Relaxed structures from a DFT study of the Σ3 (111)[1-10] symmetric tilt grain boundary in rock-salt TiC

They can include metastable forms and reference structures, such as a clean host or a free molecule. Learned potentials proposed many of the starting structures, and made any amorphous part.

One form of the boundary (TiC), relaxed in r2SCAN:
{"group": "P6_3/mmc", "cell": {"a": 3.06, "c": 24.944}, "sites": [["C", "2a", 0, 0, 0], ["C", "4f", "1/3", "2/3", 0.0998], ["C", "4f", "1/3", "2/3", 0.6991], ["Ti", "2c", "1/3", "2/3", 0.25], ["Ti", "4e", 0, 0, 0.1499], ["Ti", "4f", "1/3", "2/3", 0.55]]}

The cleaved cell (10 C and 10 Ti atoms, net moment 1.5 μB), relaxed in r2SCAN:
20
Lattice="3.0601 0 0 1.53 2.6501 0 0 0 37.9436" pbc="T T F"
C 1.528 0.887 7.604
Ti 3.059 1.77 8.139
C 1.528 0.887 9.249
Ti 3.059 0.003 10.565
C 3.059 1.77 11.778
Ti 1.528 0.887 13.047
C 3.059 0.003 14.276
Ti 3.059 1.77 15.536
C 1.528 0.887 16.769
Ti 3.059 0.003 18.022
C 3.059 1.77 19.243
Ti 1.528 0.887 20.513
C 3.059 1.77 21.766
Ti 3.059 0.003 22.998
C 1.528 0.887 24.242
Ti 3.059 1.77 25.465
C 3.059 0.003 26.744
Ti 1.528 0.887 27.914
C 3.059 1.77 29.291
Ti 3.059 0.003 30.34

The cleaved cell (10 C and 10 Ti atoms, net moment 1.5 μB), relaxed in r2SCAN:
20
Lattice="3.0601 0 0 1.53 2.6501 0 0 0 37.9436" pbc="T T F"
Ti 3.059 0.003 7.603
C 3.059 1.77 8.653
Ti 1.528 0.887 10.029
C 3.059 0.003 11.2
Ti 3.059 1.77 12.479
C 1.528 0.887 13.701
Ti 3.059 0.003 14.946
C 3.059 1.77 16.178
Ti 1.528 0.887 17.431
C 3.059 1.77 18.701
Ti 3.059 0.003 19.922
C 1.528 0.887 21.175
Ti 3.059 1.77 22.408
C 3.059 0.003 23.667
Ti 1.528 0.887 24.897
C 3.059 1.77 26.166
Ti 3.059 0.003 27.378
C 1.528 0.887 28.694
Ti 3.059 1.77 29.805
C 1.528 0.887 30.34

The cleaved cell (6 C and 6 Ti atoms, net moment 3.2 μB), relaxed in r2SCAN:
12
Lattice="3.0601 0 0 -1.53 2.6501 0 0 0 27.9911" pbc="T T F"
Ti 0.001 1.766 7.254
C -1.529 2.65 8.308
Ti 1.531 0.883 9.676
C 0.001 1.766 10.858
Ti -1.529 2.65 12.126
C 1.531 0.883 13.363
Ti 0.001 1.766 14.599
C -1.529 2.65 15.862
Ti 1.531 0.883 17.091
C 0.001 1.766 18.353
Ti -1.529 2.65 19.616
C 1.531 0.883 20.737
